Relaxed structures: R-3 MgTiO3(10-14) on R-3 Zn2SiO4(11-20)

2 cells of MgTiO3(10-14) on 1 of Zn2SiO4(11-20), with [12-3-1] along [1-10-1]; the film is strained by +3.9% and −4.2% in the plane and +0.5% along its normal. The learned potential PET-MAD placed the film on the substrate, for up to three pairs of terminations. DFT then relaxed up to 6 Å on each side of the interface, with the rest of the substrate held and the rest of the film rigid, and the same atoms of each slab alone.

The interface (28 Mg, 156 O, 18 Si, 28 Ti and 36 Zn atoms), relaxed in r2SCAN+rVV10:
266
Lattice="8.6096 0 0 3.3351 8.6613 0 0 0 53.76" pbc="T T F"
O 8.684 4.381 7.173
O 9.602 6.922 7.312
O 4.061 8.272 7.269
Zn 10.823 8.157 7.918
Si 9.253 5.581 8.079
Zn 8.244 3.01 8.273
O 5.051 5.877 8.502
Si 4.641 7.501 8.558
Zn 3.703 4.579 8.719
O 4.009 2.663 9.005
O 10.504 4.941 9.008
O 5.826 0.619 9.134
Zn 2.526 1.467 9.124
O 6.006 8.242 9.141
O 6.563 3.193 9.185
O 8.174 5.96 9.302
O 9.342 2.069 9.484
O 3.308 7.55 9.515
Zn 6.488 5.13 9.625
Zn 7.935 7.847 9.616
Si 5.45 2.108 9.653
Zn 10.287 5.185 10.926
Si 9.295 2.236 11.12
O 5.241 2.154 11.282
Zn 11.492 8.023 11.273
O 2.201 1.712 11.512
O 6.106 5.146 11.542
O 9.058 3.774 11.579
O 7.564 7.919 11.593
O 3.493 4.74 11.731
O 9.965 6.921 11.659
O 8.204 1.232 11.754
O 4.504 7.253 12.012
Zn 3.655 2.84 12.191
Zn 5.882 8.566 12.239
Si 4.739 5.677 12.259
Zn 6.537 1.642 12.64
Si 8.729 7.419 12.596
Zn 7.589 4.559 12.666
O 8.286 6.162 13.549
O 9.291 8.656 13.492
O 7.017 3.107 13.813
O 4.928 5.554 13.876
O 3.659 2.5 14.14
O 2.654 0.005 14.198
Zn 4.356 4.102 15.023
Zn 5.408 7.019 15.05
Si 3.216 1.243 15.093
Zn 6.175 0.094 15.428
Si 7.24 3.008 15.432
Zn 8.387 5.865 15.499
O 7.514 1.449 15.811
O 8.507 3.948 15.876
O 4.462 0.768 16.032
O 2.026 1.714 16.115
O 5.862 3.544 16.118
O 9.869 6.967 16.083
O 2.959 4.897 16.172
O 3.86 7.432 16.164
O 6.76 6.513 16.342
Zn 0.487 0.656 16.634
Zn 1.654 3.529 16.677
Si 2.686 6.431 16.681
Zn 4.319 0.801 17.97
Zn 5.486 3.675 18.014
Si 6.622 6.561 17.966
O 2.548 6.479 18.305
O 8.72 0.786 18.53
O 3.947 2.617 18.533
O 5.447 5.56 18.483
O 6.348 8.095 18.476
O 1.511 3.563 18.616
O 8.049 6.025 18.564
O 6.075 0.383 18.772
O 7.068 2.882 18.836
Zn 9.53 7.127 19.149
Si 7.341 1.323 19.215
Zn 8.407 4.237 19.219
Zn 1.617 0.228 19.625
Si 2.757 3.088 19.554
Zn 3.899 5.973 19.598
O 3.319 4.325 20.45
O 2.313 1.831 20.507
O 7.565 1.223 20.834
O 4.379 7.438 20.772
O 9.631 6.83 21.099
O 8.626 4.336 21.156
Zn 8.045 2.689 22.008
Zn 10.328 8.433 21.981
Si 9.188 5.573 22.052
Zn 2.455 1.52 22.443
Zn 3.538 4.381 22.448
Si 4.619 7.319 22.375
O 4.896 5.76 22.725
O 10.436 5.103 22.945
O 5.877 8.257 22.852
O 3.966 2.57 23.011
O 8 6.031 23.097
O 3.247 7.858 23.062
O 5.667 0.557 23.186
O 6.551 3.089 23.193
O 0.844 2.149 23.31
Zn 6.434 4.982 23.59
Zn 7.66 7.871 23.586
Si 5.366 2.086 23.698
Si 9.306 2.178 24.934
Zn 10.19 5.136 24.861
Zn 11.488 7.95 24.932
O 3.366 4.477 25.165
O 5.238 2.151 25.33
O 8.109 1.168 25.395
O 8.982 3.715 25.399
O 9.876 6.997 25.366
O 5.936 5.087 25.488
O 7.496 8.12 25.521
O 2.054 1.61 25.677
O 4.194 6.95 25.997
Si 4.426 5.321 26.069
Zn 5.652 8.299 26.058
Zn 3.604 2.681 26.293
Zn 7.516 4.535 26.384
Si 8.733 7.522 26.397
Zn 6.655 1.642 26.573
O 8.13 6.208 27.13
O 4.151 4.567 27.518
O 9.406 8.603 27.474
O 7.2 3.172 27.684
O 5.646 8.3 27.971
O 3.847 1.886 28.265
O 8.769 1.017 28.586
O 6.339 5.552 28.749
O 10.078 6.149 28.702
Mg 5.449 3.747 28.834
Ti 2.174 1.318 28.867
Mg 11.087 7.887 28.863
Mg 2.815 4.812 29.092
Ti 8.331 5.963 29.067
Ti 8.213 2.618 29.24
O 1.528 3.121 29.223
Mg 5.183 0.678 29.288
Ti 5.667 7.071 29.382
O 3.89 6.666 29.627
O 6.408 2.227 29.749
O 7.704 7.543 29.718
O 8.198 4.543 30.291
O 2.285 0.372 30.409
O 4.163 4.091 30.476
O 10.118 8.44 30.552
O 8.491 2.045 31.195
O 4.706 1.305 31.342
O 5.845 6.437 31.304
O 10.715 5.633 31.35
Mg 9.691 3.838 31.535
Ti 6.708 1.629 31.618
Ti 4.05 5.97 31.598
Mg 7.104 8.169 31.649
Ti 4.172 2.975 31.987
Mg 7.16 5.091 32.022
Ti 10.157 7.294 32.019
Mg 1.187 0.791 32.052
O 2.408 2.557 32.323
O 6.187 3.279 32.332
O 3.553 7.614 32.329
O 8.398 6.824 32.361
O 6.756 0.435 33.08
O 4.133 4.784 33.052
O 8.676 4.29 33.26
O 6.038 8.652 33.282
O 0.648 1.476 34.002
O 4.401 2.25 33.984
O 6.62 5.807 34.002
O 10.374 6.581 33.984
Ti 2.649 1.799 34.33
Mg 5.64 3.984 34.306
Ti 8.621 6.13 34.33
Mg 11.612 8.315 34.306
Ti 8.721 3.127 34.731
Ti 6.084 7.457 34.731
Mg 5.729 0.942 34.755
Mg 3.091 5.273 34.755
O 6.967 2.678 35.076
O 2.108 3.452 35.058
O 4.33 7.008 35.076
O 8.081 7.782 35.058
O 2.684 0.626 35.797
O 8.657 4.956 35.797
O 7.246 0.138 35.984
O 4.609 4.468 35.984
O 5.181 1.642 36.722
O 8.934 2.415 36.705
O 2.544 5.973 36.722
O 6.297 6.746 36.705
Mg 10.173 4.15 37.027
Mg 7.535 8.48 37.027
Ti 7.182 1.965 37.05
Ti 4.544 6.295 37.05
Mg 1.652 1.107 37.475
Ti 4.644 3.292 37.451
Mg 7.624 5.438 37.475
Ti 10.617 7.623 37.451
O 2.89 2.843 37.796
O 6.641 3.617 37.779
O 8.863 7.174 37.796
O 4.004 7.948 37.779
O 7.217 0.791 38.518
O 4.58 5.122 38.518
O 3.169 0.303 38.705
O 9.142 4.634 38.705
O 1.104 1.807 39.442
O 4.858 2.581 39.425
O 7.077 6.138 39.442
O 10.83 6.911 39.425
Mg 6.096 4.315 39.747
Mg 3.459 8.646 39.747
Ti 3.105 2.13 39.771
Ti 9.077 6.461 39.771
Mg 6.185 1.273 40.196
Ti 9.177 3.457 40.172
Mg 3.548 5.604 40.196
Ti 6.54 7.788 40.172
O 7.423 3.009 40.517
O 2.565 3.782 40.499
O 4.786 7.339 40.517
O 8.537 8.113 40.499
O 3.14 0.956 41.238
O 9.113 5.287 41.238
O 7.696 0.473 41.441
O 5.059 4.804 41.441
O 9.41 2.734 42.128
O 6.773 7.065 42.128
O 5.649 1.976 42.192
O 3.012 6.306 42.192
Mg 4.651 0.154 42.459
Ti 7.659 2.301 42.484
Mg 2.014 4.485 42.459
Ti 5.021 6.632 42.484
Mg 2.15 1.496 42.92
Ti 5.086 3.616 42.907
Mg 8.122 5.827 42.92
Ti 11.059 7.947 42.907
O 3.341 3.211 43.239
O 7.121 3.96 43.16
O 9.313 7.542 43.239
O 4.484 8.29 43.16
O 7.727 1.146 43.982
O 5.09 5.476 43.982
O 3.602 0.635 44.117
O 9.574 4.966 44.117
O 5.342 3.01 44.901
O 11.315 7.341 44.901
Mg 0.743 0.286 45.037
O 1.587 2.171 44.995
Mg 6.715 4.617 45.037
O 7.559 6.501 44.995
Ti 3.516 2.519 45.309
Ti 9.488 6.85 45.309
Mg 6.59 1.665 45.534
Mg 3.952 5.995 45.534
Ti 9.613 3.96 45.644
Ti 6.976 8.291 45.644
O 7.91 3.329 45.987
O 3.059 4.165 45.97
O 5.273 7.66 45.987
O 9.031 8.496 45.97
O 3.645 1.278 46.601
O 9.618 5.609 46.601

The strained slab of R-3 MgTiO3(10-14) alone (28 Mg, 84 O and 28 Ti atoms), relaxed in r2SCAN+rVV10:
140
Lattice="8.6096 0 0 3.3351 8.6613 0 0 0 32" pbc="T T F"
O 8.172 3.976 6.648
O 5.535 8.306 6.648
O 8.77 1.086 7.279
O 3.917 1.92 7.269
O 6.133 5.417 7.28
O 9.889 6.25 7.268
Ti 2.22 1.288 7.604
Ti 8.192 5.618 7.604
Mg 5.249 3.595 7.712
Mg 11.221 7.925 7.712
Ti 8.324 2.73 7.937
Ti 5.687 7.061 7.937
Mg 5.117 0.638 8.208
Mg 2.48 4.969 8.207
O 6.489 2.248 8.349
O 1.63 3.087 8.254
O 3.852 6.579 8.348
O 7.602 7.418 8.254
O 2.257 0.293 9.137
O 8.229 4.623 9.137
O 4.104 4.108 9.261
O 10.076 8.438 9.261
O 8.494 2.049 10.002
O 5.856 6.38 10.002
O 4.708 1.291 10.09
O 10.68 5.621 10.09
Ti 6.744 1.642 10.332
Mg 9.678 3.764 10.338
Ti 4.107 5.972 10.332
Mg 7.041 8.094 10.338
Mg 1.2 0.772 10.787
Ti 4.17 2.957 10.761
Mg 7.173 5.103 10.787
Ti 10.142 7.287 10.76
O 6.184 3.278 11.048
O 3.547 7.609 11.048
O 2.42 2.522 11.116
O 8.392 6.853 11.116
O 6.772 0.451 11.8
O 4.135 4.781 11.8
O 8.679 4.298 12.021
O 6.042 8.628 12.021
O 0.655 1.474 12.748
O 4.409 2.247 12.731
O 6.628 5.805 12.748
O 10.381 6.578 12.731
Ti 2.656 1.797 13.076
Mg 5.647 3.982 13.053
Ti 8.628 6.128 13.076
Mg 11.619 8.312 13.053
Mg 5.736 0.94 13.502
Ti 8.728 3.124 13.477
Mg 3.099 5.27 13.502
Ti 6.091 7.455 13.477
O 6.974 2.675 13.822
O 2.116 3.449 13.805
O 4.337 7.006 13.822
O 8.088 7.78 13.805
O 2.691 0.623 14.544
O 8.664 4.954 14.544
O 7.253 0.135 14.731
O 4.616 4.466 14.731
O 5.188 1.639 15.468
O 8.941 2.413 15.451
O 2.551 5.97 15.468
O 6.304 6.744 15.451
Ti 7.189 1.962 15.797
Mg 10.18 4.147 15.773
Ti 4.552 6.293 15.797
Mg 7.543 8.478 15.773
Mg 1.659 1.105 16.222
Ti 4.651 3.289 16.198
Mg 7.631 5.436 16.222
Ti 10.624 7.62 16.198
O 2.898 2.841 16.543
O 6.649 3.614 16.525
O 8.87 7.171 16.543
O 4.011 7.945 16.525
O 7.224 0.788 17.265
O 4.587 5.119 17.265
O 3.176 0.301 17.451
O 9.149 4.631 17.451
O 1.111 1.805 18.189
O 4.865 2.578 18.172
O 7.084 6.135 18.189
O 10.837 6.909 18.172
Ti 3.112 2.128 18.517
Mg 6.103 4.312 18.494
Ti 9.085 6.458 18.517
Mg 3.466 8.643 18.494
Mg 6.192 1.27 18.942
Ti 9.184 3.455 18.918
Mg 3.555 5.601 18.942
Ti 6.547 7.786 18.918
O 2.572 3.78 19.245
O 8.544 8.111 19.245
O 7.431 3.006 19.263
O 4.793 7.337 19.263
O 3.147 0.954 19.985
O 9.12 5.285 19.985
O 7.703 0.471 20.187
O 5.066 4.802 20.187
O 5.656 1.973 20.939
O 9.417 2.732 20.874
O 3.019 6.304 20.939
O 6.78 7.062 20.874
Mg 4.658 0.152 21.206
Ti 7.666 2.299 21.231
Mg 2.021 4.483 21.206
Ti 5.028 6.629 21.231
Mg 2.157 1.494 21.667
Ti 5.093 3.614 21.654
Mg 8.129 5.824 21.667
Ti 11.066 7.944 21.654
O 7.128 3.957 21.907
O 4.491 8.288 21.907
O 3.348 3.208 21.985
O 9.32 7.539 21.985
O 7.734 1.143 22.729
O 5.097 5.474 22.729
O 3.609 0.633 22.863
O 9.581 4.963 22.863
O 5.349 3.008 23.648
O 11.322 7.339 23.648
O 1.594 2.168 23.741
O 7.566 6.499 23.741
Mg 0.75 0.284 23.783
Mg 6.722 4.614 23.783
Ti 3.523 2.517 24.055
Ti 9.495 6.848 24.055
Mg 6.597 1.662 24.281
Mg 3.959 5.993 24.281
Ti 9.62 3.958 24.39
Ti 6.983 8.288 24.39
O 7.917 3.327 24.734
O 3.066 4.162 24.716
O 5.28 7.658 24.734
O 9.038 8.493 24.716
O 3.652 1.276 25.348
O 9.625 5.607 25.348
